Relaxed structures: Pnma Cs2S(001) on Pm-3m SrTiO3(100)

2 cells of Cs2S(001) on 6 of SrTiO3(100), with [010] along [011]; the film is strained by +3.1% and −2.3% in the plane and −0.3% along its normal. The learned potential PET-MAD placed the film on the substrate, for up to three pairs of terminations. DFT then relaxed up to 6 Å on each side of the interface, with the rest of the substrate held and the rest of the film rigid, and the same atoms of each slab alone.

The interface (32 Cs, 90 O, 16 S, 30 Sr and 30 Ti atoms), relaxed in r2SCAN+rVV10:
198
Lattice="3.902 3.902 0 -11.7059 11.7059 0 0 0 53.76" pbc="T T F"
O 1.948 1.948 7.3
O -1.954 5.85 7.3
O 1.948 5.85 7.3
O -5.856 9.752 7.3
O -1.954 9.752 7.3
O -5.856 13.654 7.3
Sr 0.004 0.002 7.509
Sr -3.898 3.904 7.509
Sr 0.004 3.904 7.509
Sr -7.8 7.806 7.509
Sr -3.898 7.806 7.509
Sr -7.8 11.708 7.509
O -0.001 1.949 9.246
Ti -1.95 1.952 9.2
Ti 1.952 1.952 9.2
O -1.952 3.9 9.245
O 1.95 3.9 9.245
Ti -5.852 5.854 9.2
O -3.903 5.851 9.246
Ti -1.95 5.854 9.2
O -0.001 5.851 9.246
O -5.854 7.802 9.245
O -1.952 7.802 9.245
Ti -9.754 9.756 9.2
O -7.805 9.753 9.246
Ti -5.852 9.756 9.2
O -3.903 9.753 9.246
O -9.756 11.704 9.245
O -5.854 11.704 9.245
O -7.805 13.655 9.246
O 1.95 1.949 11.212
O -1.952 5.851 11.212
O 1.95 5.851 11.212
O -5.854 9.753 11.212
O -1.952 9.753 11.212
O -5.854 13.655 11.212
Sr 0.002 0.001 11.254
Sr -3.9 3.903 11.254
Sr 0.002 3.903 11.254
Sr -7.802 7.805 11.254
Sr -3.9 7.805 11.254
Sr -7.802 11.707 11.254
Ti -1.951 1.951 13.147
O 0 1.951 13.147
Ti 1.951 1.951 13.147
O -1.951 3.902 13.147
O 1.951 3.902 13.147
Ti -5.853 5.853 13.147
O -3.902 5.853 13.147
Ti -1.951 5.853 13.147
O 0 5.853 13.147
O -5.853 7.804 13.147
O -1.951 7.804 13.147
Ti -9.755 9.755 13.147
O -7.804 9.755 13.147
Ti -5.853 9.755 13.147
O -3.902 9.755 13.147
O -9.755 11.706 13.147
O -5.853 11.706 13.147
O -7.804 13.657 13.147
Sr 0 0 15.098
O -1.951 1.951 15.098
O 1.951 1.951 15.098
Sr -3.902 3.902 15.098
Sr 0 3.902 15.098
O -5.853 5.853 15.098
O -1.951 5.853 15.098
Sr -7.804 7.804 15.098
Sr -3.902 7.804 15.098
O -9.755 9.755 15.098
O -5.853 9.755 15.098
Sr -7.804 11.706 15.098
Ti -1.951 1.951 17.049
O 0 1.951 17.049
Ti 1.951 1.951 17.049
O -1.951 3.902 17.049
O 1.951 3.902 17.049
Ti -5.853 5.853 17.049
O -3.902 5.853 17.049
Ti -1.951 5.853 17.049
O 0 5.853 17.049
O -5.853 7.804 17.049
O -1.951 7.804 17.049
Ti -9.755 9.755 17.049
O -7.804 9.755 17.049
Ti -5.853 9.755 17.049
O -3.902 9.755 17.049
O -9.755 11.706 17.049
O -5.853 11.706 17.049
O -7.804 13.657 17.049
Sr 0 0 19
O -1.951 1.951 19
O 1.951 1.951 19
Sr -3.902 3.902 19
Sr 0 3.902 19
O -5.853 5.853 19
O -1.951 5.853 19
Sr -7.804 7.804 19
Sr -3.902 7.804 19
O -9.755 9.755 19
O -5.853 9.755 19
Sr -7.804 11.706 19
Ti 1.927 1.934 20.915
O -2.027 3.915 20.95
O 0.018 5.75 20.932
Ti -1.983 5.857 20.924
Ti 1.903 5.859 20.935
O -1.813 7.792 20.948
Ti -5.854 9.703 20.89
O -7.806 9.867 20.911
O -9.83 11.717 20.947
O -5.753 11.72 20.912
O -7.788 13.582 20.933
Ti -5.853 13.611 20.889
O 0.017 2.056 20.981
O 2.061 3.917 20.986
O -3.866 5.973 20.972
O -5.958 7.822 20.961
O -3.913 9.66 20.974
Ti -1.956 9.714 21.055
O -1.99 2.037 22.932
O -5.825 5.833 22.895
O -5.923 9.842 22.858
Sr -7.837 11.682 22.909
O -9.678 13.616 22.894
O -5.827 13.629 22.886
Sr -0.025 3.901 22.985
O -1.883 5.875 22.958
Sr -3.874 11.604 22.973
Sr -7.818 15.583 22.955
Sr -3.896 7.765 23.101
Sr -0.057 7.855 23.12
Ti -5.938 9.711 24.643
O 1.972 3.927 24.748
Ti -9.762 13.568 24.71
Ti -5.888 13.583 24.684
O 0.065 1.982 24.759
Ti -1.991 5.84 24.79
Ti 1.96 5.774 24.76
O -5.857 7.858 24.752
O -3.918 9.768 24.796
O -9.707 11.714 24.841
O -3.822 5.889 24.92
O -7.79 9.788 24.908
O -5.824 11.727 24.907
O -7.753 13.681 24.856
O -1.848 3.98 24.987
O 0.099 5.939 25.022
O -1.902 7.87 24.98
Ti -2.093 9.75 25.198
Cs 0.152 3.829 27.374
S -6.124 6.2 27.539
Cs -3.713 3.788 27.634
Cs -5.669 9.757 27.607
Cs -9.958 10.181 27.953
S -0.603 0.712 28.204
Cs -3.567 7.55 29.648
Cs -9.562 13.595 29.834
S -1.356 5.362 30.124
S -7.12 11.199 30.125
Cs -7.552 7.703 30.808
Cs -1.852 1.964 30.963
Cs -4.668 4.78 32.334
Cs -10.521 10.633 32.334
S 1.596 2.405 33.039
S -4.256 8.258 33.039
Cs -0.81 4.826 33.404
Cs -6.663 10.679 33.404
Cs -1.011 1.124 34.919
Cs -6.864 6.977 34.919
S -3.416 3.542 35.287
S -9.269 9.395 35.287
Cs -3.007 7.023 35.99
Cs -8.861 12.876 35.99
Cs -0.081 4.097 37.526
Cs -5.934 9.95 37.526
S -0.49 0.613 38.225
S -6.343 6.466 38.225
Cs -3.937 4.052 38.594
Cs -9.79 9.905 38.594
Cs -3.738 7.754 40.111
Cs -9.591 13.607 40.111
S -1.331 5.337 40.48
S -7.184 11.19 40.48
Cs -1.74 1.855 41.18
Cs -7.593 7.708 41.18
Cs -4.683 4.791 42.674
Cs -10.536 10.644 42.674
S 1.644 2.357 43.557
S -4.209 8.21 43.557
Cs -0.751 4.762 43.713
Cs -6.604 10.615 43.713
Cs -0.99 1.103 45.529
S -3.388 3.493 45.475
Cs -6.843 6.956 45.529
S -9.241 9.346 45.475
Cs -2.623 6.628 46.43
Cs -8.475 12.48 46.43

The strained slab of Pnma Cs2S(001) alone (32 Cs and 16 S atoms), relaxed in r2SCAN+rVV10:
48
Lattice="3.902 3.902 0 -11.7059 11.7059 0 0 0 33.6" pbc="T T F"
Cs 0.339 3.677 7.191
Cs -5.514 9.53 7.191
S -0.412 0.526 8.087
Cs -3.868 3.981 8.095
S -6.265 6.379 8.087
Cs -9.721 9.834 8.095
Cs -3.625 7.641 9.838
Cs -9.478 13.495 9.838
S -1.225 5.24 10.008
S -7.078 11.093 10.008
Cs -1.699 1.815 10.9
Cs -7.552 7.668 10.9
Cs -4.62 4.736 12.376
Cs -10.473 10.589 12.376
S 1.645 2.361 13.081
S -4.208 8.214 13.081
Cs -0.761 4.783 13.446
Cs -6.614 10.636 13.446
Cs -0.963 1.08 14.961
Cs -6.816 6.933 14.961
S -3.368 3.498 15.329
S -9.221 9.351 15.329
Cs -2.959 6.979 16.032
Cs -8.812 12.832 16.032
Cs -0.033 4.054 17.568
Cs -5.886 9.907 17.568
S -0.442 0.57 18.267
S -6.295 6.423 18.267
Cs -3.889 4.008 18.636
Cs -9.742 9.861 18.636
Cs -3.689 7.71 20.153
Cs -9.542 13.563 20.153
S -1.282 5.293 20.522
S -7.135 11.146 20.522
Cs -1.692 1.811 21.222
Cs -7.545 7.664 21.222
Cs -4.634 4.747 22.716
Cs -10.487 10.6 22.716
S 1.693 2.314 23.599
S -4.16 8.167 23.599
Cs -0.702 4.718 23.755
Cs -6.555 10.571 23.755
S -3.339 3.45 25.517
S -9.192 9.303 25.517
Cs -0.942 1.059 25.571
Cs -6.795 6.912 25.571
Cs -2.574 6.584 26.472
Cs -8.427 12.437 26.472

The interface (32 Cs, 90 O, 16 S, 30 Sr and 30 Ti atoms), relaxed in r2SCAN+rVV10:
198
Lattice="3.902 3.902 0 -11.7059 11.7059 0 0 0 53.76" pbc="T T F"
O 0.046 1.98 7.304
O -1.913 3.937 7.298
O 1.989 3.937 7.298
O -3.856 5.881 7.304
O 0.046 5.881 7.304
O -5.815 7.839 7.298
O -1.913 7.839 7.298
O -7.758 9.783 7.304
O -3.856 9.783 7.304
O -9.717 11.741 7.298
O -5.815 11.741 7.298
O -7.758 13.685 7.304
Ti 1.89 1.905 7.392
Ti -2.012 5.806 7.392
Ti 1.89 5.806 7.392
Ti -5.914 9.708 7.392
Ti -2.012 9.708 7.392
Ti -5.914 13.61 7.392
Sr -0.035 3.886 9.132
Sr 3.867 3.886 9.132
Sr -3.937 7.787 9.132
Sr -0.035 7.787 9.132
Sr -7.839 11.69 9.132
Sr -3.937 11.69 9.132
O -1.932 1.957 9.233
O -5.834 5.859 9.233
O -1.932 5.859 9.233
O -9.736 9.761 9.233
O -5.834 9.761 9.233
O -9.736 13.663 9.233
Ti 1.908 1.948 11.2
O 0.022 1.952 11.183
O -1.923 3.902 11.184
O 1.979 3.902 11.184
Ti -1.994 5.85 11.2
Ti 1.908 5.85 11.2
O -3.88 5.854 11.183
O 0.022 5.854 11.183
O -5.825 7.804 11.184
O -1.923 7.804 11.184
O -7.782 9.756 11.183
Ti -5.896 9.752 11.2
O -3.88 9.756 11.183
Ti -1.994 9.752 11.2
O -9.727 11.707 11.184
O -5.825 11.707 11.184
O -7.782 13.658 11.183
Ti -5.896 13.654 11.2
Sr 0 0 13.122
O -1.951 1.951 13.122
O 1.951 1.951 13.122
Sr -3.902 3.902 13.122
Sr 0 3.902 13.122
O -5.853 5.853 13.122
O -1.951 5.853 13.122
Sr -7.804 7.804 13.122
Sr -3.902 7.804 13.122
O -9.755 9.755 13.122
O -5.853 9.755 13.122
Sr -7.804 11.706 13.122
Ti -1.951 1.951 15.073
O 0 1.951 15.073
Ti 1.951 1.951 15.073
O -1.951 3.902 15.073
O 1.951 3.902 15.073
Ti -5.853 5.853 15.073
O -3.902 5.853 15.073
Ti -1.951 5.853 15.073
O 0 5.853 15.073
O -5.853 7.804 15.073
O -1.951 7.804 15.073
Ti -9.755 9.755 15.073
O -7.804 9.755 15.073
Ti -5.853 9.755 15.073
O -3.902 9.755 15.073
O -9.755 11.706 15.073
O -5.853 11.706 15.073
O -7.804 13.657 15.073
Sr 0 0 17.024
O -1.951 1.951 17.024
O 1.951 1.951 17.024
Sr -3.902 3.902 17.024
Sr 0 3.902 17.024
O -5.853 5.853 17.024
O -1.951 5.853 17.024
Sr -7.804 7.804 17.024
Sr -3.902 7.804 17.024
O -9.755 9.755 17.024
O -5.853 9.755 17.024
Sr -7.804 11.706 17.024
Ti -1.951 1.951 18.975
O 0 1.951 18.975
Ti 1.951 1.951 18.975
O -1.951 3.902 18.975
O 1.951 3.902 18.975
Ti -5.853 5.853 18.975
O -3.902 5.853 18.975
Ti -1.951 5.853 18.975
O 0 5.853 18.975
O -5.853 7.804 18.975
O -1.951 7.804 18.975
Ti -9.755 9.755 18.975
O -7.804 9.755 18.975
Ti -5.853 9.755 18.975
O -3.902 9.755 18.975
O -9.755 11.706 18.975
O -5.853 11.706 18.975
O -7.804 13.657 18.975
O 1.957 1.992 20.924
Sr 0.016 3.919 20.892
O 1.958 5.836 20.918
O -1.938 5.871 20.909
Sr -3.905 7.792 20.875
Sr 0.001 7.797 20.855
O -5.835 9.748 20.919
O -1.991 9.75 20.925
Sr -11.693 11.709 20.874
Sr -7.796 11.704 20.855
Sr -3.918 11.691 20.894
O -5.868 13.645 20.909
O -2.065 3.92 22.782
O -3.931 5.901 22.841
O -1.92 7.782 22.846
O -7.821 9.867 22.786
O -9.801 11.737 22.84
O -7.78 13.628 22.844
Ti -1.889 1.995 22.94
O 0.038 2.069 22.896
O 2.063 3.935 22.949
Ti -1.929 5.815 22.91
O -0.007 5.771 22.921
O -5.967 7.769 22.901
Ti -9.716 9.736 22.911
Ti -5.894 9.696 22.942
Ti -1.974 9.718 22.908
O -5.771 11.715 22.92
Ti -9.716 13.682 22.906
O -3.933 9.647 22.951
Sr -0.028 7.791 24.502
Sr -7.793 11.74 24.5
Sr -3.943 7.717 24.597
Sr -11.619 11.752 24.598
O -1.907 2.124 24.797
Sr 0.226 3.951 24.818
O -2.034 5.859 24.847
O -6.021 9.718 24.801
O -9.763 9.84 24.847
Sr -3.95 11.491 24.819
O -1.904 9.664 24.855
O -9.663 13.613 24.851
Cs -2.211 4.004 27.458
Cs -7.859 10.049 27.458
S 0.992 4.511 27.897
Cs -2.173 8.349 27.91
S -4.482 10.76 27.908
Cs -8.28 13.912 27.932
Cs -0.21 1.928 29.76
Cs -5.791 8.059 29.768
S -3.61 5.595 30.082
S -9.453 11.448 30.085
Cs -0.177 5.942 30.824
Cs -5.895 11.921 30.843
Cs 2.822 3.078 32.321
Cs -3.031 8.931 32.321
S -0.669 2.654 33.026
S -6.521 8.507 33.026
Cs -3.075 5.075 33.392
Cs -8.928 10.928 33.392
Cs 0.626 5.274 34.906
Cs -5.227 11.127 34.906
S -1.779 7.692 35.274
S -7.632 13.545 35.274
Cs 0.581 1.418 35.978
Cs -5.272 7.271 35.978
Cs -2.346 4.346 37.514
Cs -8.199 10.199 37.514
S 1.146 4.764 38.212
S -4.706 10.617 38.212
Cs -2.3 8.202 38.582
Cs -8.153 14.055 38.582
Cs -0.15 2.149 40.099
Cs -6.003 8.002 40.099
S -3.596 5.585 40.468
S -9.449 11.438 40.468
Cs -0.103 6.006 41.167
Cs -5.956 11.858 41.167
Cs 2.807 3.088 42.662
Cs -3.046 8.941 42.662
S -0.621 2.606 43.544
S -6.474 8.459 43.544
Cs -3.016 5.011 43.7
Cs -8.869 10.864 43.7
Cs 0.647 5.253 45.517
S -1.751 7.644 45.462
Cs -5.206 11.106 45.517
S -7.604 13.497 45.462
Cs 0.966 1.023 46.417
Cs -4.887 6.876 46.417
